Relaxed structures: F-43m ZnSe(111)A on Pnma Ca2Si(001)

8 cells of ZnSe(111)A on 3 of Ca2Si(001), with [10-1] along [100]; the film is strained by +4.3% and −4.9% in the plane and +0.3% along its normal. The learned potential PET-MAD placed the film on the substrate, for up to three pairs of terminations. DFT then relaxed up to 6 Å on each side of the interface, with the rest of the substrate held and the rest of the film rigid, and the same atoms of each slab alone.

The strained slab of F-43m ZnSe(111)A alone (56 Se and 56 Zn atoms), relaxed in r2SCAN+rVV10:
112
Lattice="0 7.5898 0 -14.427 0 0 0 0 34.56" pbc="T T F"
Se -13.529 1.075 6.918
Zn -8.651 1.076 6.883
Zn -12.002 2.837 6.892
Se -2.466 2.761 6.941
Zn -4.789 3.107 6.892
Se -9.68 3.186 6.941
Se -6.316 4.87 6.918
Zn -1.437 4.871 6.883
Se -9.679 6.556 6.941
Zn -4.788 6.633 6.892
Zn -12.002 6.902 6.892
Se -2.466 6.98 6.941
Se -6.162 1.075 6.974
Se -13.376 4.87 6.974
Zn -13.445 1.076 9.372
Zn -9.814 2.987 9.385
Zn -2.6 2.96 9.385
Zn -6.231 4.871 9.371
Zn -9.814 6.755 9.385
Zn -2.601 6.782 9.385
Zn -6.215 1.076 9.462
Zn -13.428 4.871 9.461
Se -11.102 1.076 10.23
Se -3.889 4.871 10.23
Se -3.889 1.076 10.256
Se -7.498 2.98 10.251
Se -0.285 2.967 10.251
Se -11.102 4.871 10.256
Se -7.498 6.762 10.251
Se -0.285 6.775 10.251
Zn -11.157 1.077 12.686
Zn -3.944 1.077 12.686
Zn -7.551 2.974 12.686
Zn -0.337 2.974 12.686
Zn -11.157 4.871 12.686
Zn -3.944 4.871 12.686
Zn -7.551 6.769 12.686
Zn -0.337 6.769 12.686
Se -8.82 1.077 13.513
Se -1.607 1.077 13.513
Se -12.427 2.975 13.513
Se -5.213 2.975 13.513
Se -8.82 4.872 13.513
Se -1.607 4.872 13.513
Se -12.427 6.769 13.513
Se -5.213 6.769 13.513
Zn -8.753 1.077 15.955
Zn -1.539 1.077 15.955
Zn -12.36 2.974 15.955
Zn -5.146 2.974 15.955
Zn -8.753 4.871 15.955
Zn -1.539 4.871 15.955
Zn -12.36 6.769 15.955
Zn -5.146 6.769 15.955
Se -13.629 1.077 16.782
Se -6.416 1.077 16.782
Se -10.022 2.975 16.782
Se -2.809 2.975 16.782
Se -13.629 4.872 16.782
Se -6.416 4.872 16.782
Se -10.022 6.769 16.782
Se -2.809 6.769 16.782
Zn -13.562 1.077 19.223
Zn -6.348 1.077 19.223
Zn -9.955 2.974 19.223
Zn -2.742 2.974 19.223
Zn -13.562 4.871 19.223
Zn -6.348 4.871 19.223
Zn -9.955 6.769 19.223
Zn -2.742 6.769 19.223
Se -11.225 1.077 20.05
Se -4.011 1.077 20.05
Se -7.618 2.975 20.05
Se -0.404 2.975 20.05
Se -11.225 4.872 20.05
Se -4.011 4.872 20.05
Se -7.618 6.769 20.05
Se -0.404 6.769 20.05
Zn -11.157 1.077 22.492
Zn -3.944 1.077 22.492
Zn -7.551 2.974 22.492
Zn -0.337 2.974 22.492
Zn -11.157 4.871 22.492
Zn -3.944 4.871 22.492
Zn -7.551 6.769 22.492
Zn -0.337 6.769 22.492
Se -1.639 1.077 23.025
Se -8.853 4.872 23.025
Se -8.83 1.078 23.384
Se -12.445 2.973 23.391
Se -5.232 2.977 23.39
Se -1.617 4.873 23.384
Se -12.445 6.772 23.39
Se -5.232 6.767 23.391
Zn -1.792 1.079 25.306
Zn -9.006 4.874 25.306
Zn -8.719 1.085 25.896
Zn -5.375 2.87 25.893
Zn -12.598 3.086 25.891
Zn -1.505 4.88 25.896
Zn -12.588 6.665 25.893
Zn -5.385 6.881 25.891
Se -13.943 1.08 26.57
Se -2.9 2.942 26.629
Se -10.116 3.019 26.634
Se -6.73 4.875 26.57
Se -10.114 6.737 26.629
Se -2.903 6.814 26.634
Se -6.542 1.083 26.935
Se -13.756 4.877 26.935
Zn -1.698 1.085 27.689
Zn -8.911 4.88 27.689

The interface (60 Ca, 56 Se, 30 Si and 56 Zn atoms), relaxed in r2SCAN+rVV10:
202
Lattice="0 7.5898 0 -14.427 0 0 0 0 57.6" pbc="T T F"
Ca -10.821 3.542 6.708
Ca -6.012 3.542 6.708
Ca -1.203 3.542 6.708
Si -13.227 1.941 7.338
Si -8.418 1.941 7.338
Si -3.609 1.941 7.338
Ca -13.233 6.577 7.353
Ca -8.424 6.577 7.353
Ca -3.615 6.577 7.353
Ca -10.822 1.074 8.827
Ca -6.013 1.074 8.827
Ca -1.204 1.074 8.827
Si -10.828 5.679 8.982
Si -6.019 5.679 8.982
Si -1.21 5.679 8.982
Ca -13.226 3.678 9.731
Ca -8.417 3.678 9.731
Ca -3.608 3.678 9.731
Ca -13.221 7.482 11
Ca -8.412 7.482 11
Ca -3.603 7.482 11
Si -10.82 1.921 11.673
Si -6.011 1.921 11.673
Si -1.202 1.921 11.673
Ca -10.82 4.967 11.933
Ca -6.011 4.967 11.933
Ca -1.202 4.967 11.933
Ca -13.225 2.623 13.285
Ca -8.416 2.623 13.285
Ca -3.607 2.623 13.285
Si -13.225 5.669 13.546
Si -8.416 5.669 13.546
Si -3.607 5.669 13.546
Ca -10.82 0.145 14.216
Ca -6.011 0.145 14.216
Ca -1.202 0.145 14.216
Ca -10.82 3.94 15.501
Ca -6.011 3.94 15.501
Ca -1.202 3.94 15.501
Si -13.225 1.874 16.172
Si -8.416 1.874 16.172
Si -3.607 1.874 16.172
Ca -13.225 6.418 16.432
Ca -8.416 6.418 16.432
Ca -3.607 6.418 16.432
Ca -10.82 1.172 17.784
Ca -6.011 1.172 17.784
Ca -1.202 1.172 17.784
Si -10.82 5.716 18.045
Si -6.011 5.716 18.045
Si -1.202 5.716 18.045
Ca -13.225 3.65 18.715
Ca -8.416 3.65 18.715
Ca -3.607 3.65 18.715
Ca -13.225 7.444 20
Ca -8.416 7.444 20
Ca -3.607 7.444 20
Si -10.82 1.921 20.671
Si -6.011 1.921 20.671
Si -1.202 1.921 20.671
Ca -10.82 4.967 20.931
Ca -6.011 4.967 20.931
Ca -1.202 4.967 20.931
Ca -13.225 2.623 22.284
Ca -8.416 2.623 22.284
Ca -3.607 2.623 22.284
Si -13.225 5.669 22.544
Si -8.416 5.669 22.544
Si -3.607 5.669 22.544
Ca -6.025 0.07 23.077
Ca -10.87 0.194 23.199
Ca -1.141 0.186 23.207
Ca -6.013 3.983 24.452
Ca -10.857 3.745 24.629
Ca -1.172 3.79 24.575
Si -13.213 1.691 25.023
Si -8.563 1.837 25.164
Si -3.461 1.871 25.158
Ca -3.52 6.445 25.427
Ca -13.207 6.325 25.523
Ca -8.522 6.396 25.465
Ca -6.031 0.963 26.34
Si -6 5.655 26.876
Ca -10.969 1.07 27.011
Ca -1.029 1.083 26.953
Si -1.287 5.495 27.144
Si -10.729 5.411 27.229
Ca -3.876 3.692 27.695
Ca -8.073 3.708 27.803
Ca -13.227 4.203 28.216
Se -13.245 1.397 28.74
Se -5.891 1.961 28.736
Zn -5.98 6.642 29.092
Zn -2.052 5.938 29.355
Zn -10.136 5.514 29.558
Zn -13.6 7.256 30.516
Zn -6.504 3.127 30.78
Se -7.782 5.205 30.772
Se -4.036 6.767 30.838
Zn -13.623 2.81 30.85
Zn -3.338 1.388 30.955
Se -0.314 5.086 30.992
Zn -10.067 1.476 31.159
Se -11.314 3.465 31.202
Se -11.289 7.019 31.223
Se -7.769 1.123 31.298
Se -4.107 3.54 31.255
Se -0.875 1.22 31.411
Zn -7.898 5.109 33.356
Zn -0.638 5.097 33.517
Zn -4.253 6.944 33.483
Zn -11.44 3.222 33.645
Zn -4.238 3.208 33.65
Zn -7.857 1.292 33.66
Zn -11.434 6.958 33.656
Zn -0.637 1.289 33.788
Se -12.738 1.293 34.423
Se -5.524 1.293 34.423
Se -9.131 3.191 34.423
Se -1.918 3.191 34.423
Se -12.738 5.088 34.423
Se -5.524 5.088 34.423
Se -9.131 6.986 34.423
Se -1.918 6.986 34.423
Zn -12.671 1.293 36.865
Zn -5.457 1.293 36.865
Zn -9.064 3.19 36.865
Zn -1.851 3.19 36.865
Zn -12.671 5.088 36.865
Zn -5.457 5.088 36.865
Zn -9.064 6.985 36.865
Zn -1.851 6.985 36.865
Se -10.333 1.293 37.692
Se -3.12 1.293 37.692
Se -13.94 3.191 37.692
Se -6.727 3.191 37.692
Se -10.333 5.088 37.692
Se -3.12 5.088 37.692
Se -13.94 6.986 37.692
Se -6.727 6.986 37.692
Zn -10.266 1.293 40.133
Zn -3.053 1.293 40.133
Zn -13.873 3.19 40.133
Zn -6.66 3.19 40.133
Zn -10.266 5.088 40.133
Zn -3.053 5.088 40.133
Zn -13.873 6.985 40.133
Zn -6.66 6.985 40.133
Se -7.929 1.293 40.96
Se -0.715 1.293 40.96
Se -11.536 3.191 40.96
Se -4.322 3.191 40.96
Se -7.929 5.088 40.96
Se -0.715 5.088 40.96
Se -11.536 6.986 40.96
Se -4.322 6.986 40.96
Zn -7.862 1.293 43.402
Zn -0.648 1.293 43.402
Zn -11.468 3.19 43.402
Zn -4.255 3.19 43.402
Zn -7.862 5.088 43.402
Zn -0.648 5.088 43.402
Zn -11.468 6.985 43.402
Zn -4.255 6.985 43.402
Se -12.738 1.293 44.229
Se -5.524 1.293 44.229
Se -9.131 3.191 44.229
Se -1.918 3.191 44.229
Se -12.738 5.088 44.229
Se -5.524 5.088 44.229
Se -9.131 6.986 44.229
Se -1.918 6.986 44.229
Zn -12.788 1.299 46.662
Zn -5.539 1.299 46.668
Zn -9.178 3.215 46.673
Zn -1.963 3.178 46.673
Zn -12.752 5.094 46.668
Zn -5.575 5.094 46.662
Zn -9.177 6.973 46.673
Zn -1.964 7.01 46.673
Se -10.445 1.299 47.493
Se -3.241 1.301 47.473
Se -14.065 3.218 47.503
Se -6.851 3.175 47.501
Se -10.454 5.096 47.473
Se -3.232 5.094 47.493
Se -14.065 6.97 47.501
Se -6.851 7.013 47.503
Zn -11.048 1.306 49.834
Zn -3.834 5.101 49.834
Zn -3.271 1.308 49.919
Zn -13.851 2.831 49.893
Zn -6.638 3.571 49.89
Zn -10.485 5.103 49.919
Zn -6.637 6.626 49.893
Zn -13.851 7.365 49.89
Se -0.96 1.304 50.874
Se -4.539 3.147 50.921
Se -11.752 3.262 50.919
Se -8.173 5.098 50.874
Se -11.753 6.942 50.921
Se -4.539 7.057 50.919

The strained slab of F-43m ZnSe(111)A alone (56 Se and 56 Zn atoms), relaxed in r2SCAN+rVV10:
112
Lattice="0 7.5898 0 -14.427 0 0 0 0 35.84" pbc="T T F"
Se -13.46 1.307 6.567
Se -6.247 5.103 6.57
Zn -13.845 2.874 8.281
Zn -6.632 3.534 8.282
Zn -6.631 6.67 8.284
Zn -13.844 7.33 8.281
Zn -9.966 1.309 9.137
Zn -2.75 5.104 9.136
Se -7.583 1.307 9.188
Se -0.366 5.102 9.188
Zn -2.963 1.309 9.361
Zn -10.177 5.104 9.361
Se -11.465 3.144 9.46
Se -4.249 3.269 9.46
Se -4.249 6.939 9.46
Se -11.465 7.063 9.461
Se -0.668 1.308 9.735
Se -7.882 5.102 9.735
Zn -7.808 1.31 11.799
Zn -0.595 5.105 11.798
Zn -11.455 3.21 11.92
Zn -4.242 3.206 11.92
Zn -11.456 7 11.921
Zn -4.242 7.004 11.92
Zn -0.612 1.31 12.096
Zn -7.825 5.105 12.097
Se -12.724 1.31 12.762
Se -5.51 1.31 12.762
Se -9.117 3.208 12.762
Se -1.904 3.208 12.762
Se -12.724 5.105 12.762
Se -5.51 5.105 12.762
Se -9.117 7.003 12.762
Se -1.904 7.003 12.762
Zn -12.657 1.31 15.204
Zn -5.443 1.31 15.204
Zn -9.05 3.207 15.204
Zn -1.837 3.207 15.204
Zn -12.657 5.104 15.204
Zn -5.443 5.104 15.204
Zn -9.05 7.002 15.204
Zn -1.837 7.002 15.204
Se -10.319 1.31 16.03
Se -3.106 1.31 16.03
Se -13.926 3.208 16.03
Se -6.713 3.208 16.03
Se -10.319 5.105 16.03
Se -3.106 5.105 16.03
Se -13.926 7.003 16.03
Se -6.713 7.003 16.03
Zn -10.252 1.31 18.472
Zn -3.039 1.31 18.472
Zn -13.859 3.207 18.472
Zn -6.646 3.207 18.472
Zn -10.252 5.104 18.472
Zn -3.039 5.104 18.472
Zn -13.859 7.002 18.472
Zn -6.646 7.002 18.472
Se -7.915 1.31 19.299
Se -0.701 1.31 19.299
Se -11.522 3.208 19.299
Se -4.308 3.208 19.299
Se -7.915 5.105 19.299
Se -0.701 5.105 19.299
Se -11.522 7.003 19.299
Se -4.308 7.003 19.299
Zn -7.848 1.31 21.741
Zn -0.634 1.31 21.741
Zn -11.454 3.207 21.741
Zn -4.241 3.207 21.741
Zn -7.848 5.104 21.741
Zn -0.634 5.104 21.741
Zn -11.454 7.002 21.741
Zn -4.241 7.002 21.741
Se -12.724 1.31 22.567
Se -5.51 1.31 22.567
Se -9.117 3.208 22.567
Se -1.904 3.208 22.567
Se -12.724 5.105 22.567
Se -5.51 5.105 22.567
Se -9.117 7.003 22.567
Se -1.904 7.003 22.567
Zn -12.774 1.316 25.001
Zn -5.525 1.316 25.007
Zn -9.164 3.232 25.012
Zn -1.949 3.195 25.012
Zn -12.739 5.111 25.007
Zn -5.561 5.111 25.001
Zn -9.162 6.99 25.012
Zn -1.951 7.027 25.012
Se -10.431 1.316 25.832
Se -3.227 1.318 25.811
Se -14.051 3.235 25.842
Se -6.837 3.192 25.84
Se -10.44 5.113 25.811
Se -3.218 5.111 25.832
Se -14.051 6.987 25.84
Se -6.837 7.03 25.842
Zn -11.034 1.323 28.173
Zn -13.837 2.848 28.232
Zn -6.623 3.587 28.229
Zn -3.82 5.118 28.173
Zn -6.623 6.643 28.232
Zn -13.837 7.382 28.229
Zn -3.257 1.325 28.257
Zn -10.47 5.12 28.257
Se -0.946 1.321 29.213
Se -8.159 5.115 29.213
Se -4.525 3.164 29.259
Se -11.739 3.279 29.257
Se -11.739 6.959 29.259
Se -4.525 7.074 29.257
